Relaxed structures from a DFT study of Mo(C6H6)2 adsorbed on amorphous SiO2 with 4.1 F per nm²

They can include metastable forms and reference structures, such as a clean host or a free molecule. Learned potentials proposed many of the starting structures, and made any amorphous part.

A slab (C12F6H18MoO54Si29), relaxed in r2SCAN+rVV10 with the first 34 atoms held:
120
Lattice="12.0481 0 0 -0.1842 12.0409 0 0 0 31" pbc="T T F"
H 6.495 8.504 5
H 1.397 2.37 5.221
H 5.891 4.253 5.189
H 11.44 11.547 5.236
O 0.269 11.591 5.618
O 0.771 2.226 5.933
O 8.161 3.645 6.092
H 10.633 4.226 6.212
Si 6.606 3.958 6.436
Si 6.571 8.685 6.449
Si 0.771 0.764 6.654
O 7.192 10.182 6.744
H 2.94 4.14 6.884
Si 9.444 3.98 7.027
O 5.941 2.668 7.147
O 7.549 7.546 7.092
O 5.076 8.57 7.086
O 2.237 0.405 7.21
O 6.488 5.182 7.481
O 9.145 0.083 7.704
O 11.695 0.874 7.784
O 9.067 5.368 7.81
O 3.884 10.753 7.875
O 9.703 2.679 7.951
Si 7.654 6.183 7.968
Si 7.948 10.878 8
Si 3.326 0.06 8.346
Si 10.2 1.178 8.301
Si 4.285 9.267 8.312
O 8.806 9.659 8.647
O 2.967 8.441 8.835
O 6.863 11.426 9.101
O 5.329 9.28 9.562
O 2.308 11.819 9.685
Si 3.009 4.302 8.331
O 2.99 5.895 8.491
O 4.471 1.165 8.661
Si 5.359 2.518 8.664
O 4.383 3.753 8.985
O 1.799 3.586 9.133
O 7.288 6.467 9.511
Si 2.834 7.032 9.597
O 6.533 2.623 9.797
O 10.354 1.105 9.902
Si 9.183 9.472 10.22
O 1.401 6.812 10.332
O 11.736 3.306 10.545
O 10.667 10.001 10.494
O 4.119 7.049 10.601
Si 1.307 3.325 10.659
O 8.995 7.956 10.734
Si 7.11 11.494 10.708
O 9.052 3.185 10.764
Si 10.471 2.379 10.907
Si 7.641 7.089 10.948
Si 4.962 8.411 10.927
O 7.97 0.867 11.049
Si 7.62 2.441 10.983
Si 1.999 0.297 11.127
O 8.157 10.35 11.099
O 1.949 1.922 11.182
O 0.318 11.809 11.332
O 6.399 7.971 11.525
O 1.734 4.581 11.617
O 5.865 11.359 11.741
Si 1.205 6.109 11.795
Si 11.429 10.593 11.787
O 3.996 9.285 11.882
O 7.929 5.913 12.01
O 0.263 9.346 12.314
O 2.739 11.635 12.263
O 10.758 1.833 12.39
O 11.748 6.062 12.434
O 7.129 2.785 12.495
O 1.947 7.197 12.763
O 10.397 11.241 12.875
Si 3.355 10.305 12.967
H 4.221 2.009 13.29
Si 10.33 0.703 13.447
Si 1.149 8.491 13.368
Si 5.925 11.355 13.383
Si 8.522 5.737 13.486
F 9.206 4.32 13.583
H 5.285 4.241 13.7
Si 7.444 1.895 13.829
C 3.671 2.787 13.806
O 9.653 6.843 13.812
F 7.111 10.436 13.848
O 8.811 1.035 13.856
Si 11.242 6.56 13.909
O 2.271 9.523 13.895
O 4.543 10.773 13.946
O 6.282 0.792 13.972
C 4.274 4.048 14.038
H 1.901 1.557 14.108
C 2.353 2.532 14.26
O 0.054 7.852 14.394
F 7.371 5.819 14.541
F 11.234 0.859 14.725
C 3.56 5.057 14.728
C 1.629 3.543 14.937
H 4.027 6.016 14.922
F 11.412 5.434 14.991
F 7.414 2.855 15.062
C 2.236 4.806 15.173
H 0.628 3.343 15.297
H 1.702 5.566 15.73
Mo 3.568 3.207 16.048
H 5.868 1.225 16.572
H 3.592 0.283 16.971
C 5.109 1.835 17.043
H 6.383 3.581 17.224
C 3.818 1.299 17.273
C 5.402 3.167 17.419
C 2.821 2.096 17.887
C 4.405 3.965 18.031
H 1.829 1.694 18.052
C 3.116 3.428 18.268
H 4.625 4.989 18.307
H 2.349 4.043 18.723

A slab (C12F6H18MoO54Si29), relaxed in r2SCAN+rVV10 with the first 34 atoms held:
120
Lattice="12.0481 0 0 -0.1842 12.0409 0 0 0 31" pbc="T T F"
H 6.495 8.504 5
H 1.397 2.37 5.221
H 5.891 4.253 5.189
H 11.44 11.547 5.236
O 0.269 11.591 5.618
O 0.771 2.226 5.933
O 8.161 3.645 6.092
H 10.633 4.226 6.212
Si 6.606 3.958 6.436
Si 6.571 8.685 6.449
Si 0.771 0.764 6.654
O 7.192 10.182 6.744
H 2.94 4.14 6.884
Si 9.444 3.98 7.027
O 5.941 2.668 7.147
O 7.549 7.546 7.092
O 5.076 8.57 7.086
O 2.237 0.405 7.21
O 6.488 5.182 7.481
O 9.145 0.083 7.704
O 11.695 0.874 7.784
O 9.067 5.368 7.81
O 3.884 10.753 7.875
O 9.703 2.679 7.951
Si 7.654 6.183 7.968
Si 7.948 10.878 8
Si 3.326 0.06 8.346
Si 10.2 1.178 8.301
Si 4.285 9.267 8.312
O 8.806 9.659 8.647
O 2.967 8.441 8.835
O 6.863 11.426 9.101
O 5.329 9.28 9.562
O 2.308 11.819 9.685
Si 3.01 4.302 8.331
O 2.992 5.895 8.491
O 4.471 1.165 8.661
Si 5.359 2.518 8.664
O 4.384 3.753 8.985
O 1.801 3.586 9.135
O 7.287 6.468 9.51
Si 2.833 7.032 9.597
O 6.534 2.623 9.796
O 10.355 1.106 9.902
Si 9.183 9.472 10.22
O 1.4 6.81 10.329
O 11.737 3.305 10.546
O 10.666 10.004 10.492
O 4.118 7.05 10.602
Si 1.309 3.326 10.661
O 8.995 7.956 10.734
Si 7.11 11.495 10.708
O 9.052 3.186 10.763
Si 10.472 2.379 10.907
Si 7.64 7.09 10.947
Si 4.961 8.412 10.927
O 7.973 0.867 11.046
Si 7.621 2.44 10.982
Si 2 0.299 11.127
O 8.155 10.349 11.099
O 1.952 1.925 11.187
O 0.318 11.813 11.329
O 6.398 7.972 11.525
O 1.734 4.582 11.618
O 5.866 11.365 11.743
Si 1.204 6.111 11.795
Si 11.43 10.596 11.784
O 3.998 9.287 11.882
O 7.926 5.913 12.009
O 0.265 9.35 12.308
O 2.739 11.638 12.263
O 10.758 1.834 12.39
O 11.748 6.063 12.435
O 7.13 2.782 12.495
O 1.946 7.203 12.758
O 10.398 11.241 12.873
Si 3.356 10.307 12.967
H 4.235 2.027 13.34
Si 10.33 0.702 13.446
Si 1.148 8.496 13.364
Si 5.924 11.358 13.386
Si 8.522 5.739 13.484
F 9.209 4.323 13.58
H 5.296 4.275 13.661
Si 7.446 1.893 13.829
C 3.687 2.821 13.832
O 9.65 6.848 13.806
F 7.111 10.438 13.849
O 8.81 1.03 13.853
Si 11.239 6.566 13.907
O 2.271 9.526 13.894
O 4.543 10.775 13.947
O 6.28 0.794 13.98
C 4.288 4.091 14.014
H 1.923 1.598 14.188
C 2.374 2.578 14.305
O 0.052 7.858 14.389
F 7.373 5.819 14.541
F 11.233 0.859 14.724
C 3.576 5.123 14.672
H 4.041 6.091 14.826
C 1.652 3.611 14.951
F 11.405 5.445 14.995
F 7.425 2.856 15.06
C 2.256 4.885 15.135
H 0.655 3.421 15.327
H 1.724 5.663 15.669
Mo 3.599 3.327 16.06
H 5.795 1.25 16.648
C 5.086 1.932 17.101
H 6.463 3.608 17.144
H 3.48 0.472 17.168
C 3.774 1.489 17.398
C 5.466 3.265 17.386
C 2.842 2.381 17.984
C 4.534 4.157 17.969
H 1.833 2.049 18.197
H 4.821 5.182 18.173
C 3.223 3.715 18.27
H 2.505 4.402 18.703

A slab (C12F6H18MoO54Si29), relaxed in r2SCAN+rVV10 with the first 34 atoms held:
120
Lattice="12.0481 0 0 -0.1842 12.0409 0 0 0 31" pbc="T T F"
H 6.495 8.504 5
H 1.397 2.37 5.221
H 5.891 4.253 5.189
H 11.44 11.547 5.236
O 0.269 11.591 5.618
O 0.771 2.226 5.933
O 8.161 3.645 6.092
H 10.633 4.226 6.212
Si 6.606 3.958 6.436
Si 6.571 8.685 6.449
Si 0.771 0.764 6.654
O 7.192 10.182 6.744
H 2.94 4.14 6.884
Si 9.444 3.98 7.027
O 5.941 2.668 7.147
O 7.549 7.546 7.092
O 5.076 8.57 7.086
O 2.237 0.405 7.21
O 6.488 5.182 7.481
O 9.145 0.083 7.704
O 11.695 0.874 7.784
O 9.067 5.368 7.81
O 3.884 10.753 7.875
O 9.703 2.679 7.951
Si 7.654 6.183 7.968
Si 7.948 10.878 8
Si 3.326 0.06 8.346
Si 10.2 1.178 8.301
Si 4.285 9.267 8.312
O 8.806 9.659 8.647
O 2.967 8.441 8.835
O 6.863 11.426 9.101
O 5.329 9.28 9.562
O 2.308 11.819 9.685
Si 3.009 4.304 8.331
O 2.996 5.897 8.489
O 4.472 1.165 8.661
Si 5.359 2.518 8.664
O 4.38 3.751 8.986
O 1.796 3.597 9.138
O 7.291 6.467 9.511
Si 2.839 7.032 9.598
O 6.534 2.627 9.795
O 10.353 1.104 9.902
Si 9.185 9.475 10.221
O 1.407 6.812 10.334
O 10.669 10.004 10.494
O 11.737 3.301 10.551
O 4.123 7.05 10.602
Si 1.308 3.327 10.663
O 8.998 7.959 10.735
Si 7.11 11.497 10.708
O 9.054 3.185 10.761
Si 10.47 2.375 10.909
Si 7.646 7.09 10.949
Si 4.965 8.412 10.928
Si 7.62 2.446 10.982
Si 1.999 0.297 11.126
O 7.965 0.871 11.051
O 8.158 10.354 11.099
O 1.955 1.923 11.175
O 0.316 11.815 11.333
O 6.403 7.972 11.525
O 1.729 4.58 11.629
O 5.861 11.36 11.736
Si 1.202 6.111 11.796
Si 11.432 10.594 11.787
O 3.999 9.284 11.884
O 7.939 5.914 12.01
O 0.275 9.35 12.306
O 2.736 11.633 12.262
O 10.752 1.828 12.393
O 11.741 6.076 12.423
O 7.133 2.799 12.494
O 1.946 7.188 12.774
O 10.397 11.237 12.876
Si 3.356 10.305 12.968
H 4.05 1.902 13.269
Si 10.32 0.698 13.45
Si 1.151 8.492 13.368
Si 5.919 11.368 13.378
Si 8.526 5.724 13.486
F 9.217 4.309 13.576
Si 7.438 1.903 13.827
O 9.653 6.829 13.83
F 7.112 10.459 13.85
O 8.801 1.034 13.856
C 3.538 2.645 13.87
Si 11.246 6.562 13.906
O 2.275 9.522 13.898
O 4.543 10.778 13.946
O 6.266 0.81 13.957
H 1.678 1.516 13.986
H 5.245 3.991 13.975
C 2.193 2.43 14.264
C 4.217 3.821 14.272
O 0.046 7.863 14.388
F 7.37 5.793 14.536
F 11.215 0.851 14.733
F 11.455 5.431 14.974
F 7.407 2.863 15.061
C 1.523 3.396 15.054
C 3.555 4.782 15.074
H 0.503 3.223 15.371
H 4.083 5.673 15.396
C 2.208 4.573 15.461
Mo 3.4 2.769 16.138
H 1.706 5.297 16.091
H 5.206 0.286 16.338
H 2.605 11.875 16.748
C 4.618 0.993 16.91
C 3.246 0.734 17.144
H 6.259 2.382 17.214
C 5.214 2.177 17.407
C 2.468 1.66 17.883
H 1.414 1.473 18.047
C 4.437 3.102 18.146
C 3.065 2.843 18.386
H 4.888 4.015 18.517
H 2.467 3.557 18.939

A slab (C12F6H18MoO54Si29), relaxed in r2SCAN+rVV10 with the first 34 atoms held:
120
Lattice="12.0481 0 0 -0.1842 12.0409 0 0 0 31" pbc="T T F"
H 6.495 8.504 5
H 1.397 2.37 5.221
H 5.891 4.253 5.189
H 11.44 11.547 5.236
O 0.269 11.591 5.618
O 0.771 2.226 5.933
O 8.161 3.645 6.092
H 10.633 4.226 6.212
Si 6.606 3.958 6.436
Si 6.571 8.685 6.449
Si 0.771 0.764 6.654
O 7.192 10.182 6.744
H 2.94 4.14 6.884
Si 9.444 3.98 7.027
O 5.941 2.668 7.147
O 7.549 7.546 7.092
O 5.076 8.57 7.086
O 2.237 0.405 7.21
O 6.488 5.182 7.481
O 9.145 0.083 7.704
O 11.695 0.874 7.784
O 9.067 5.368 7.81
O 3.884 10.753 7.875
O 9.703 2.679 7.951
Si 7.654 6.183 7.968
Si 7.948 10.878 8
Si 3.326 0.06 8.346
Si 10.2 1.178 8.301
Si 4.285 9.267 8.312
O 8.806 9.659 8.647
O 2.967 8.441 8.835
O 6.863 11.426 9.101
O 5.329 9.28 9.562
O 2.308 11.819 9.685
Si 3.009 4.302 8.331
O 2.989 5.895 8.49
O 4.471 1.165 8.661
Si 5.358 2.519 8.664
O 4.382 3.753 8.985
O 1.798 3.588 9.136
O 7.288 6.467 9.51
Si 2.835 7.032 9.597
O 6.532 2.624 9.796
O 10.352 1.105 9.902
Si 9.184 9.472 10.221
O 1.403 6.812 10.334
O 11.735 3.303 10.547
O 10.668 10.001 10.495
O 4.121 7.048 10.6
Si 1.307 3.324 10.661
O 8.995 7.957 10.734
Si 7.109 11.494 10.708
O 9.051 3.185 10.764
Si 10.469 2.378 10.908
Si 7.641 7.089 10.948
Si 4.962 8.411 10.926
Si 7.618 2.442 10.983
Si 1.998 0.295 11.127
O 7.965 0.868 11.052
O 8.158 10.352 11.099
O 1.949 1.921 11.182
O 0.318 11.808 11.334
O 6.399 7.971 11.525
O 1.731 4.579 11.621
O 5.862 11.354 11.737
Si 1.203 6.109 11.796
Si 11.428 10.592 11.789
O 3.994 9.282 11.881
O 7.93 5.912 12.008
O 0.261 9.345 12.316
O 2.739 11.633 12.262
O 10.755 1.832 12.391
O 11.744 6.065 12.431
O 7.127 2.792 12.495
O 1.945 7.192 12.768
O 10.394 11.241 12.875
Si 3.354 10.302 12.967
H 4.167 1.994 13.287
Si 10.323 0.703 13.448
Si 1.147 8.489 13.37
Si 5.922 11.356 13.379
Si 8.518 5.736 13.486
F 9.2 4.317 13.587
Si 7.437 1.898 13.827
C 3.627 2.761 13.828
H 5.262 4.196 13.774
O 9.65 6.84 13.814
F 7.113 10.443 13.847
O 8.805 1.038 13.857
Si 11.239 6.559 13.908
O 2.271 9.521 13.896
O 4.543 10.769 13.946
O 6.273 0.795 13.961
H 1.837 1.549 14.085
C 4.247 4.005 14.104
C 2.304 2.511 14.27
O 0.05 7.851 14.394
F 7.364 5.82 14.538
F 11.225 0.857 14.728
C 3.547 5 14.827
C 1.594 3.509 14.981
F 11.415 5.43 14.985
F 7.399 2.853 15.064
H 4.029 5.944 15.055
H 0.59 3.311 15.333
C 2.219 4.754 15.261
H 1.693 5.503 15.841
Mo 3.526 3.101 16.081
H 5.817 1.091 16.526
H 3.536 0.139 16.87
C 5.057 1.681 17.022
C 3.764 1.14 17.22
H 6.336 3.413 17.288
C 5.353 2.995 17.459
C 2.766 1.912 17.864
H 1.771 1.507 18.003
C 4.355 3.767 18.101
C 3.063 3.224 18.307
H 4.576 4.777 18.425
H 2.295 3.82 18.785
